Relaxed structures from a DFT study of interstitial Re in Si (Fd-3m)

They can include metastable forms and reference structures, such as a clean host or a free molecule. Learned potentials proposed many of the starting structures, and made any amorphous part.

A periodic cell (ReSi256, charge +1), relaxed in DD-r2SCAN (8.5% exact exchange):
257
Lattice="-10.8755 10.8755 10.8755 10.8755 -10.8755 10.8755 10.8755 10.8755 -10.8755" pbc="T T T"
Si 9.503 6.807 -6.785
Si 6.806 9.504 -6.785
Si 8.143 8.144 -5.425
Si 9.514 4.078 -4.079
Si 6.787 6.787 -4.068
Si 12.224 6.786 -4.067
Si 4.078 9.514 -4.079
Si 9.503 9.504 -4.088
Si 6.785 12.225 -4.067
Si 10.875 2.719 -2.719
Si 8.157 5.435 -2.716
Si 13.596 5.433 -2.714
Si 5.434 8.157 -2.716
Si 10.873 8.16 -2.719
Si 2.719 10.875 -2.719
Si 8.16 10.873 -2.719
Si 5.432 13.597 -2.714
Si 9.515 1.359 -1.359
Si 14.953 1.361 -1.358
Si 6.798 4.076 -1.357
Si 12.232 4.076 -1.357
Si 4.075 6.798 -1.357
Si 9.514 6.798 -1.359
Si 1.359 9.515 -1.359
Si 6.798 9.514 -1.359
Si 4.076 12.233 -1.357
Si 1.361 14.953 -1.358
Si 5.437 -0.002 0.004
Si 10.875 0 0
Si 16.313 0.002 0.004
Si 8.156 2.717 0.002
Si 13.593 2.718 0.001
Si 2.753 2.754 -0.035
Si -0.003 5.437 0.004
Si 5.442 5.443 -0.002
Si 10.875 5.438 0
Si 2.717 8.156 0.002
Si 8.157 8.158 0.001
Si 0 10.875 -0.001
Si 5.438 10.875 0
Si 2.717 13.593 0.001
Si 0.002 16.313 0.004
Si 1.406 1.406 1.313
Si 17.682 1.372 1.347
Si 1.371 17.682 1.347
Si 9.517 -1.359 1.36
Si 14.954 -1.357 1.362
Si 6.796 1.357 1.362
Si 12.234 1.359 1.36
Si 4.089 4.09 1.37
Si 9.515 4.078 1.36
Si 14.953 4.077 1.358
Si 1.357 6.797 1.362
Si 6.799 6.799 1.362
Si 12.234 6.797 1.359
Si -1.36 9.517 1.36
Si 4.078 9.515 1.36
Si 9.516 9.516 1.36
Si 1.359 12.234 1.36
Si 6.797 12.235 1.359
Si -1.358 14.954 1.362
Si 4.077 14.953 1.358
Si 5.437 -2.715 2.717
Si 10.875 -2.72 2.719
Si 16.313 -2.715 2.721
Re 0 0 2.719
Si 2.733 0 2.719
Si 8.158 0 2.719
Si 13.592 0 2.719
Si 19.018 0 2.719
Si -0.001 2.733 2.719
Si 5.437 2.715 2.721
Si 10.875 2.719 2.719
Si 16.313 2.715 2.717
Si -2.716 5.437 2.717
Si 2.715 5.437 2.721
Si 8.156 5.437 2.719
Si 13.594 5.437 2.719
Si 0 8.158 2.719
Si 5.437 8.156 2.719
Si 10.875 8.156 2.719
Si -2.72 10.875 2.719
Si 2.719 10.875 2.719
Si 8.156 10.875 2.719
Si 0 13.592 2.719
Si 5.437 13.595 2.719
Si -2.716 16.313 2.721
Si 2.715 16.313 2.717
Si 0 19.018 2.719
Si 9.515 -4.078 4.078
Si 14.953 -4.078 4.08
Si 1.406 -1.407 4.125
Si 6.796 -1.357 4.076
Si 12.234 -1.359 4.078
Si -1.407 1.406 4.125
Si 4.068 1.371 4.091
Si 9.517 1.359 4.078
Si 14.954 1.357 4.076
Si 1.371 4.069 4.091
Si 6.797 4.077 4.08
Si 12.235 4.078 4.078
Si -1.358 6.797 4.076
Si 4.077 6.797 4.08
Si 9.516 6.797 4.079
Si -4.079 9.515 4.078
Si 1.359 9.517 4.078
Si 6.797 9.516 4.079
Si -1.36 12.234 4.078
Si 4.078 12.236 4.078
Si -4.078 14.953 4.08
Si 1.357 14.954 4.076
Si 10.875 -5.438 5.438
Si 8.156 -2.717 5.436
Si 13.593 -2.718 5.437
Si 5.437 0.002 5.434
Si 10.875 0 5.438
Si 16.313 -0.002 5.434
Si 8.157 2.718 5.437
Si 13.595 2.717 5.436
Si 0.002 5.437 5.434
Si 5.44 5.441 5.437
Si 10.876 5.438 5.438
Si -2.718 8.156 5.436
Si 2.717 8.158 5.437
Si 8.158 8.158 5.438
Si -5.439 10.875 5.438
Si 0 10.875 5.438
Si 5.438 10.876 5.438
Si -2.718 13.593 5.437
Si 2.717 13.595 5.436
Si -0.003 16.313 5.434
Si 2.754 -2.754 5.473
Si 0 0 5.452
Si 2.731 2.732 5.451
Si -2.755 2.754 5.473
Si 9.514 -6.798 6.797
Si 6.798 -4.076 6.795
Si 12.232 -4.076 6.795
Si 9.515 -1.359 6.797
Si 4.089 -1.349 6.809
Si 1.371 1.372 6.788
Si 6.797 1.361 6.796
Si 12.235 1.359 6.797
Si -1.35 4.09 6.809
Si 4.088 4.089 6.808
Si 9.518 4.076 6.795
Si 14.952 4.076 6.795
Si -4.076 6.798 6.795
Si 1.361 6.797 6.796
Si 6.799 6.799 6.796
Si 12.236 6.798 6.797
Si -6.799 9.514 6.797
Si -1.36 9.515 6.797
Si 4.076 9.518 6.795
Si 9.518 9.518 6.798
Si -4.077 12.233 6.795
Si 1.359 12.236 6.797
Si 6.798 12.237 6.797
Si 4.075 14.953 6.795
Si 8.157 -5.435 8.154
Si 13.596 -5.433 8.152
Si 5.443 -2.721 8.162
Si 10.875 -2.719 8.157
Si 2.715 0.002 8.157
Si 8.156 0 8.156
Si 0.002 2.715 8.157
Si 5.44 2.718 8.16
Si 10.876 2.719 8.157
Si -2.722 5.443 8.162
Si 2.718 5.441 8.16
Si 8.154 5.433 8.152
Si 13.593 5.435 8.154
Si -5.435 8.157 8.154
Si 0 8.156 8.156
Si 5.432 8.154 8.152
Si 10.877 8.16 8.157
Si -2.72 10.875 8.157
Si 2.719 10.876 8.157
Si 8.16 10.878 8.157
Si -5.433 13.597 8.152
Si 5.434 13.593 8.154
Si 9.503 -9.504 9.526
Si 6.786 -6.787 9.506
Si 12.224 -6.786 9.505
Si 4.075 -4.076 9.517
Si 9.514 -4.078 9.517
Si 1.357 -1.357 9.516
Si 6.799 -1.357 9.518
Si -1.358 1.357 9.516
Si 4.077 1.361 9.517
Si 9.516 1.36 9.516
Si -4.076 4.076 9.517
Si 1.361 4.077 9.517
Si 6.799 4.077 9.519
Si -6.787 6.787 9.506
Si -1.358 6.799 9.518
Si 4.077 6.799 9.519
Si 9.526 6.786 9.505
Si -9.504 9.504 9.526
Si -4.078 9.514 9.517
Si 1.36 9.516 9.516
Si 6.785 9.526 9.505
Si -6.786 12.225 9.505
Si 8.121 8.121 10.841
Si 8.143 -8.144 10.863
Si 5.434 -5.435 10.876
Si 2.717 -2.717 10.875
Si 8.157 -2.718 10.877
Si 0 0 10.878
Si 5.437 0 10.875
Si -2.718 2.717 10.875
Si 2.717 2.718 10.877
Si 8.158 2.719 10.877
Si -5.435 5.435 10.876
Si 0 5.437 10.875
Si 5.432 5.432 10.873
Si -8.144 8.143 10.863
Si -2.718 8.158 10.877
Si 2.719 8.158 10.877
Si 9.503 -6.807 12.223
Si 6.798 -4.078 12.233
Si 4.078 -1.359 12.234
Si 1.359 1.359 12.236
Si 6.797 1.36 12.235
Si -1.36 4.078 12.234
Si 4.076 4.076 12.237
Si -4.078 6.798 12.233
Si 1.36 6.797 12.235
Si 6.785 6.786 12.245
Si -6.807 9.504 12.223
Si 9.469 9.469 12.188
Si 5.438 -2.719 13.594
Si 2.719 0 13.595
Si 0 2.719 13.595
Si 5.438 2.719 13.595
Si -2.72 5.438 13.594
Si 2.719 5.438 13.595
Si 6.785 -6.786 14.944
Si -6.786 6.786 14.944
Si 4.076 -4.076 14.952
Si 1.359 -1.359 14.953
Si -1.36 1.359 14.953
Si 4.078 1.359 14.955
Si -4.077 4.076 14.952
Si 1.359 4.078 14.955
Si 5.432 -5.433 16.316
Si 2.717 -2.718 16.312
Si 0 0 16.312
Si -2.718 2.718 16.312
Si 2.717 2.717 16.314
Si -5.433 5.433 16.316
Si 5.434 5.435 16.313
Si 1.357 1.357 17.673
Si 4.075 4.076 17.672
Si 2.715 -0.002 19.032
Si -0.003 2.715 19.032
Si -0.001 0 21.737

A periodic cell (ReSi256, net moment 1 μB), relaxed in DD-r2SCAN (8.5% exact exchange):
257
Lattice="-10.8755 10.8755 10.8755 10.8755 -10.8755 10.8755 10.8755 10.8755 -10.8755" pbc="T T T"
Si 9.535 9.526 -9.52
Si 10.872 8.156 -8.156
Si 8.16 10.873 -8.159
Si 6.801 9.514 -6.798
Si 12.182 9.565 -6.744
Si 5.438 5.439 -5.439
Si 8.163 8.153 -5.443
Si 5.44 10.873 -5.439
Si 10.842 10.905 -5.404
Si 8.15 13.598 -5.435
Si 9.512 4.072 -4.074
Si 14.947 4.068 -4.069
Si 6.8 6.797 -4.081
Si 12.231 6.788 -4.097
Si 4.079 9.516 -4.078
Si 9.504 9.511 -4.066
Si 6.794 12.233 -4.078
Si 4.078 14.955 -4.077
Si 5.44 2.722 -2.724
Si 10.877 2.717 -2.718
Si 16.315 2.716 -2.713
Si 2.718 5.437 -2.718
Si 8.156 5.438 -2.718
Si 13.592 5.441 -2.722
Si 5.439 8.156 -2.72
Si 10.881 8.152 -2.726
Si 2.719 10.876 -2.718
Si 8.148 10.876 -2.711
Si 5.435 13.592 -2.719
Si 2.721 16.316 -2.716
Si 4.072 1.37 -1.368
Si 9.518 1.358 -1.36
Si 14.953 1.357 -1.356
Si 1.36 4.077 -1.356
Si 6.797 4.079 -1.359
Si 12.235 4.079 -1.36
Si 4.078 6.797 -1.36
Si 9.519 6.797 -1.362
Si 1.358 9.517 -1.36
Si 6.792 9.515 -1.354
Si 4.077 12.236 -1.356
Si 9.515 12.233 -1.357
Si 6.801 14.948 -1.363
Si 4.081 17.663 -1.341
Si 10.873 -0.002 0.002
Si 16.314 -0.001 0.002
Si 2.717 2.716 0.005
Si 8.162 2.723 -0.002
Si 13.593 2.719 0
Si 0.002 5.438 0.003
Si 5.436 5.437 0.001
Si 10.877 5.439 0
Si 2.718 8.157 0
Si 8.158 8.156 -0.001
Si 0 10.877 0.001
Si 5.435 10.876 0.003
Si 2.72 13.598 0.005
Si 5.44 16.299 -0.004
Si 1.306 17.624 1.307
Si 9.511 -1.362 1.361
Si 14.954 -1.36 1.36
Si 1.362 1.346 1.362
Si 6.806 1.37 1.366
Si 12.233 1.359 1.36
Si 17.674 1.358 1.36
Si -1.357 4.077 1.361
Si 4.077 4.077 1.361
Si 9.518 4.081 1.36
Si 14.953 4.079 1.359
Si 1.36 6.797 1.361
Si 6.798 6.797 1.359
Si 12.235 6.798 1.359
Si -1.361 9.517 1.359
Si 4.077 9.516 1.361
Si 9.516 9.516 1.359
Si 1.36 12.237 1.36
Si 6.794 12.236 1.361
Si 4.075 14.968 1.362
Re 2.718 -2.719 2.719
Si 5.44 -2.719 2.719
Si 10.874 -2.719 2.719
Si 16.314 -2.719 2.719
Si 2.718 -0.01 2.719
Si 8.153 -0.003 2.722
Si 13.594 0 2.719
Si 0.005 2.715 2.717
Si 5.432 2.715 2.721
Si 10.875 2.719 2.72
Si 16.313 2.719 2.718
Si -2.719 5.437 2.718
Si 2.718 5.437 2.719
Si 8.156 5.437 2.72
Si 13.594 5.438 2.719
Si -0.001 8.157 2.719
Si 5.438 8.157 2.719
Si 10.875 8.157 2.719
Si -2.719 10.876 2.72
Si 2.718 10.876 2.719
Si 8.156 10.876 2.719
Si 0.005 13.598 2.721
Si 5.432 13.598 2.717
Si -2.716 16.316 2.721
Si 2.718 16.323 2.719
Si 4.131 -4.127 4.131
Si 9.511 -4.076 4.077
Si 14.954 -4.078 4.078
Si 12.234 -1.36 4.078
Si 6.778 -1.35 4.083
Si 4.075 1.346 4.076
Si -1.369 1.37 4.073
Si 9.514 1.359 4.078
Si 14.955 1.359 4.078
Si 1.36 4.077 4.078
Si 6.794 4.077 4.077
Si 12.235 4.079 4.08
Si -1.361 6.797 4.079
Si 4.077 6.797 4.077
Si 9.516 6.797 4.079
Si -4.079 9.516 4.079
Si 1.36 9.516 4.077
Si 6.798 9.517 4.079
Si -1.357 12.236 4.077
Si 4.077 12.237 4.078
Si -4.077 14.955 4.078
Si 1.362 14.968 4.076
Si -1.342 17.663 4.083
Si 10.873 -5.435 5.436
Si 2.719 -2.718 5.44
Si 8.149 -2.715 5.432
Si 13.594 -2.719 5.438
Si 5.44 0.015 5.442
Si 10.874 -0.001 5.437
Si 2.72 2.716 5.433
Si 8.157 2.721 5.436
Si 13.595 2.719 5.438
Si -5.44 5.439 5.439
Si 0 5.437 5.437
Si 5.435 5.438 5.435
Si 10.877 5.44 5.44
Si -2.721 8.156 5.44
Si 2.718 8.157 5.439
Si 8.158 8.157 5.44
Si -5.44 10.873 5.44
Si 0.002 10.876 5.435
Si 5.436 10.877 5.437
Si -2.72 13.592 5.436
Si 2.716 13.598 5.433
Si -0.004 16.299 5.442
Si 5.47 -5.467 5.471
Si 9.518 -6.795 6.798
Si 14.953 -6.795 6.795
Si 6.808 -4.073 6.809
Si 12.234 -4.078 6.797
Si 9.513 -1.359 6.794
Si 4.082 -1.35 6.78
Si 1.365 1.37 6.807
Si 6.801 1.366 6.802
Si 12.235 1.357 6.795
Si -1.36 4.079 6.797
Si 4.077 4.077 6.795
Si 9.515 4.08 6.795
Si -4.082 6.797 6.801
Si 1.358 6.797 6.798
Si 6.792 6.798 6.793
Si 12.236 6.8 6.802
Si -6.799 9.514 6.802
Si -1.355 9.515 6.793
Si 4.078 9.517 6.798
Si 9.519 9.516 6.801
Si -4.078 12.233 6.795
Si 1.36 12.236 6.795
Si 6.797 12.234 6.797
Si 5.431 -2.715 8.15
Si 8.148 5.438 8.149
Si -2.711 10.876 8.149
Si 10.877 -8.154 8.156
Si 8.164 -5.438 8.165
Si 10.874 -2.718 8.156
Si 2.721 -0.003 8.154
Si 8.156 0 8.157
Si -0.003 2.722 8.163
Si 5.435 2.721 8.158
Si 10.873 2.715 8.151
Si -2.719 5.438 8.157
Si 2.719 5.437 8.157
Si -5.444 8.153 8.164
Si -0.002 8.156 8.158
Si 5.439 8.158 8.158
Si 10.881 8.161 8.164
Si -8.159 10.873 8.16
Si 2.718 10.876 8.157
Si 8.156 10.875 8.157
Si 9.512 -9.51 9.512
Si 6.797 -6.795 9.519
Si 4.076 -4.076 9.512
Si 9.52 -4.077 9.521
Si 1.36 -1.362 9.512
Si 6.793 -1.359 9.513
Si 4.078 1.359 9.515
Si 9.516 1.359 9.517
Si 1.359 4.081 9.519
Si 6.794 4.08 9.516
Si 12.241 4.068 9.507
Si -1.363 6.797 9.52
Si 4.079 6.797 9.517
Si 9.504 6.802 9.505
Si -9.52 9.525 9.535
Si -4.067 9.511 9.505
Si 1.358 9.516 9.517
Si 6.8 9.516 9.52
Si 10.842 5.408 10.843
Si -5.405 10.905 10.843
Si 10.872 -10.861 10.872
Si 8.156 -8.154 10.878
Si 5.435 -5.435 10.874
Si 2.718 -2.719 10.875
Si 8.155 -2.718 10.874
Si 0.001 -0.002 10.874
Si 5.436 -0.001 10.875
Si -2.719 2.717 10.878
Si 2.72 2.719 10.876
Si 8.15 2.715 10.874
Si -0.001 5.439 10.877
Si 5.44 5.44 10.878
Si -8.157 8.156 10.874
Si -2.727 8.152 10.882
Si 2.718 8.157 10.876
Si 8.164 8.161 10.882
Si 6.797 -4.078 12.234
Si 4.077 -1.36 12.235
Si 1.359 1.359 12.234
Si 6.794 1.357 12.236
Si -1.361 4.079 12.236
Si 4.079 4.079 12.236
Si 9.506 4.068 12.241
Si -4.098 6.787 12.231
Si 1.359 6.798 12.236
Si 6.801 6.8 12.237
Si -6.745 9.565 12.183
Si 5.438 -2.719 13.595
Si 2.718 0 13.595
Si -0.001 2.719 13.594
Si 5.438 2.719 13.596
Si -2.723 5.441 13.592
Si 2.718 5.438 13.595
Si -4.07 4.068 14.948
Si 6.794 -6.795 14.954
Si 4.077 -4.077 14.955
Si 1.36 -1.36 14.955
Si -1.357 1.357 14.954
Si 4.077 1.359 14.955
Si 1.358 4.079 14.954
Si 2.718 -2.719 16.315
Si 0.001 -0.001 16.314
Si -2.713 2.715 16.316
Si 2.717 2.719 16.314
Si 1.359 1.359 17.674

A periodic cell (ReSi256, charge -1, net moment 2 μB), relaxed in DD-r2SCAN (8.5% exact exchange):
257
Lattice="-10.8755 10.8755 10.8755 10.8755 -10.8755 10.8755 10.8755 10.8755 -10.8755" pbc="T T T"
Si 9.54 9.512 -9.511
Si 10.893 8.157 -8.156
Si 8.165 10.87 -8.159
Si 9.54 6.802 -6.801
Si 6.802 9.515 -6.797
Si 5.439 5.44 -5.44
Si 10.873 5.436 -5.436
Si 8.165 8.154 -5.443
Si 5.44 10.874 -5.439
Si 9.516 4.079 -4.078
Si 14.951 4.069 -4.068
Si 6.8 6.8 -4.082
Si 12.238 6.802 -4.103
Si 4.078 9.516 -4.078
Si 9.505 9.515 -4.068
Si 6.794 12.237 -4.076
Si 4.074 14.958 -4.074
Si 5.438 2.726 -2.725
Si 10.876 2.72 -2.719
Si 16.314 2.712 -2.712
Si 2.717 5.436 -2.718
Si 8.157 5.44 -2.719
Si 13.59 5.444 -2.728
Si 5.438 8.155 -2.719
Si 10.88 8.154 -2.728
Si 2.719 10.877 -2.718
Si 8.149 10.877 -2.712
Si 5.435 13.595 -2.717
Si 2.721 16.319 -2.709
Si 4.076 1.37 -1.369
Si 9.518 1.361 -1.36
Si 14.954 1.355 -1.354
Si 1.361 4.074 -1.355
Si 6.798 4.081 -1.36
Si 12.237 4.083 -1.363
Si 4.078 6.796 -1.359
Si 9.519 6.8 -1.363
Si 1.358 9.517 -1.359
Si 6.792 9.517 -1.354
Si 4.074 12.239 -1.355
Si 5.465 0.029 -0.029
Si 10.871 -0.002 0.002
Si 16.314 -0.003 0.003
Si 2.715 2.709 0.006
Si 8.162 2.725 -0.001
Si 13.592 2.72 -0.001
Si 0.002 5.436 0.003
Si 5.435 5.434 0.002
Si 10.877 5.44 -0.001
Si 2.718 8.157 0.001
Si 8.156 8.155 -0.001
Si 0.001 10.879 0.002
Si 5.434 10.878 0.003
Si 2.721 13.604 0.006
Si 4.135 -1.302 1.303
Si 1.301 17.615 1.303
Si 9.509 -1.36 1.361
Si 14.954 -1.361 1.362
Si 1.363 1.335 1.364
Si 6.806 1.369 1.361
Si 12.233 1.359 1.36
Si 17.676 1.355 1.363
Si -1.356 4.074 1.363
Si 4.076 4.072 1.361
Si 9.52 4.083 1.359
Si 14.953 4.078 1.359
Si 1.36 6.796 1.362
Si 6.796 6.796 1.36
Si 12.235 6.799 1.359
Si -1.361 9.517 1.36
Si 4.076 9.518 1.362
Si 9.515 9.517 1.359
Si 1.359 12.241 1.361
Si 6.792 12.239 1.363
Si 4.073 14.979 1.364
Re 2.718 -2.719 2.719
Si 5.419 -2.719 2.72
Si 10.871 -2.719 2.72
Si 16.316 -2.719 2.72
Si 2.718 -0.018 2.719
Si 8.146 -0.006 2.722
Si 13.593 0 2.72
Si 0.005 2.709 2.717
Si 5.431 2.709 2.722
Si 10.873 2.718 2.721
Si 16.314 2.718 2.718
Si -2.719 5.436 2.718
Si 2.718 5.434 2.719
Si 8.155 5.436 2.721
Si 13.593 5.438 2.72
Si -0.001 8.157 2.72
Si 5.437 8.157 2.72
Si 10.875 8.157 2.72
Si -2.719 10.877 2.721
Si 2.718 10.879 2.719
Si 8.155 10.877 2.718
Si 0.005 13.604 2.722
Si 5.431 13.604 2.717
Si -2.71 16.319 2.722
Si 2.718 16.332 2.719
Si 4.134 -4.135 4.136
Si 9.509 -4.078 4.078
Si 14.954 -4.077 4.077
Si 6.772 -1.364 4.075
Si 12.232 -1.361 4.077
Si 1.301 -1.302 4.135
Si 4.073 1.335 4.074
Si -1.37 1.369 4.077
Si 9.511 1.355 4.076
Si 14.954 1.359 4.079
Si 1.359 4.072 4.078
Si 6.792 4.074 4.076
Si 12.234 4.078 4.08
Si -1.36 6.796 4.079
Si 4.076 6.796 4.077
Si 9.515 6.797 4.08
Si -4.079 9.517 4.08
Si 1.36 9.518 4.077
Si 6.796 9.517 4.079
Si -1.356 12.239 4.076
Si 4.076 12.241 4.078
Si -4.075 14.958 4.076
Si 1.363 14.979 4.075
Si 10.871 -5.436 5.437
Si 2.718 -2.719 5.42
Si 8.146 -2.716 5.433
Si 13.593 -2.719 5.438
Si 5.438 0.002 5.44
Si 10.872 -0.003 5.436
Si -2.726 2.725 5.44
Si 2.721 2.709 5.433
Si 8.155 2.718 5.436
Si 13.595 2.72 5.44
Si -5.441 5.44 5.44
Si 0.001 5.434 5.437
Si 5.434 5.436 5.436
Si 10.876 5.439 5.442
Si -2.721 8.155 5.44
Si 2.718 8.157 5.438
Si 8.156 8.158 5.44
Si -5.44 10.874 5.442
Si 0.002 10.878 5.436
Si 5.435 10.879 5.437
Si -2.719 13.595 5.436
Si 2.715 13.604 5.433
Si 5.466 -5.467 5.467
Si -0.03 0.029 5.467
Si 9.518 -6.799 6.799
Si 14.954 -6.793 6.793
Si 6.806 -4.077 6.808
Si 12.233 -4.079 6.798
Si 4.073 -1.364 6.773
Si 9.511 -1.362 6.794
Si 1.36 1.369 6.808
Si 6.796 1.359 6.797
Si 12.233 1.355 6.793
Si -1.362 4.081 6.799
Si 4.074 4.074 6.794
Si 9.513 4.077 6.795
Si -4.084 6.8 6.802
Si 1.358 6.796 6.798
Si 6.792 6.796 6.793
Si 12.235 6.798 6.804
Si -6.799 9.515 6.804
Si -1.356 9.517 6.793
Si 4.078 9.517 6.798
Si 9.519 9.513 6.802
Si -4.078 12.237 6.795
Si 1.361 12.239 6.794
Si 6.798 12.232 6.799
Si 5.431 -2.716 8.148
Si 2.721 -0.006 8.148
Si 10.876 -8.158 8.158
Si 8.162 -5.439 8.164
Si 10.873 -2.718 8.157
Si 8.155 -0.002 8.156
Si -0.002 2.726 8.164
Si 5.435 2.718 8.156
Si 10.873 2.712 8.151
Si -2.721 5.44 8.158
Si 2.719 5.436 8.157
Si 8.149 5.436 8.151
Si -5.445 8.154 8.167
Si -0.002 8.156 8.158
Si 5.438 8.158 8.158
Si 10.88 8.16 8.167
Si -8.161 10.87 8.167
Si -2.713 10.877 8.151
Si 2.717 10.877 8.157
Si 8.157 10.874 8.158
Si 9.515 -9.516 9.517
Si 6.798 -6.799 9.519
Si 4.076 -4.078 9.51
Si 9.52 -4.079 9.521
Si 1.359 -1.36 9.51
Si 6.792 -1.362 9.512
Si -1.362 1.361 9.519
Si 4.074 1.355 9.513
Si 9.513 1.357 9.515
Si -4.08 4.079 9.517
Si 1.357 4.083 9.521
Si 6.794 4.077 9.515
Si 12.235 4.069 9.507
Si -6.803 6.802 9.542
Si -1.365 6.8 9.521
Si 4.078 6.797 9.517
Si 9.505 6.799 9.507
Si -9.513 9.512 9.542
Si -4.07 9.515 9.507
Si 1.357 9.517 9.517
Si 6.8 9.513 9.521
Si 10.846 5.409 10.847
Si 10.873 -10.874 10.874
Si 8.157 -8.158 10.878
Si 5.435 -5.436 10.873
Si 2.718 -2.719 10.872
Si 8.155 -2.718 10.875
Si 0.001 -0.002 10.873
Si 5.434 -0.003 10.874
Si -2.721 2.72 10.878
Si 2.719 2.718 10.875
Si 8.149 2.712 10.875
Si -5.437 5.436 10.874
Si -0.003 5.44 10.879
Si 5.44 5.439 10.878
Si -8.158 8.157 10.895
Si -2.729 8.154 10.882
Si 2.718 8.157 10.876
Si 8.165 8.16 10.882
Si 6.796 -4.079 12.234
Si 4.076 -1.361 12.234
Si 1.358 1.359 12.234
Si 6.792 1.355 12.235
Si -1.365 4.082 12.238
Si 4.078 4.078 12.235
Si 9.505 4.069 12.237
Si -4.104 6.802 12.24
Si 1.357 6.799 12.237
Si 6.802 6.798 12.236
Si 5.437 -2.719 13.595
Si 2.718 0 13.595
Si -0.003 2.72 13.594
Si 5.438 2.72 13.596
Si -2.729 5.444 13.592
Si 2.718 5.438 13.595
Si 6.792 -6.793 14.955
Si 4.076 -4.077 14.956
Si 1.36 -1.361 14.956
Si -1.356 1.355 14.955
Si 4.078 1.359 14.956
Si -4.069 4.068 14.953
Si 1.357 4.078 14.955
Si 2.718 -2.719 16.318
Si 0.002 -0.003 16.316
Si -2.713 2.712 16.315
Si 2.717 2.718 16.315
Si 1.361 1.355 17.678
